Relaxed crystal structures

HfZr2Sb2N2 (R-3m), relaxed in r2SCAN:
{"group": "R-3m", "cell": {"a": 3.242, "c": 42.614}, "sites": [["Hf", "3a", 0, 0, 0], ["N", "6c", 0, 0, 0.304], ["Zr", "6c", 0, 0, 0.3949], ["Sb", "6c", 0, 0, 0.1188]]}

HfZr2Sn2N2 (R-3m), relaxed in r2SCAN:
{"group": "R-3m", "cell": {"a": 3.246, "c": 38.267}, "sites": [["Hf", "3a", 0, 0, 0], ["N", "6c", 0, 0, 0.3011], ["Zr", "6c", 0, 0, 0.4026], ["Sn", "6c", 0, 0, 0.1322]]}

LuZrN2 (P4/nmm), relaxed in r2SCAN:
{"group": "P4/nmm", "origin": 2, "cell": {"a": 3.294, "c": 9.318}, "sites": [["Lu", "2c", 0.25, 0.25, 0.1272], ["N", "2c", 0.25, 0.25, 0.3769], ["Zr", "2c", 0.25, 0.25, 0.6226], ["N", "2c", 0.25, 0.25, 0.8699]]}

MgScZr3N5 (Cmmm), relaxed in r2SCAN:
{"group": "Cmmm", "cell": {"a": 4.538, "b": 22.692, "c": 4.535}, "sites": [["Zr", "2a", 0, 0, 0], ["Zr", "2c", 0.5, 0, 0.5], ["N", "2b", 0.5, 0, 0], ["N", "2d", 0, 0, 0.5], ["Zr", "4i", 0, 0.3935, 0], ["Zr", "4j", 0, 0.1043, 0.5], ["N", "4i", 0, 0.1008, 0], ["N", "4j", 0, 0.3967, 0.5], ["Mg", "4i", 0, 0.205, 0], ["Sc", "4j", 0, 0.2962, 0.5], ["N", "4i", 0, 0.3016, 0], ["N", "4j", 0, 0.2002, 0.5]]}
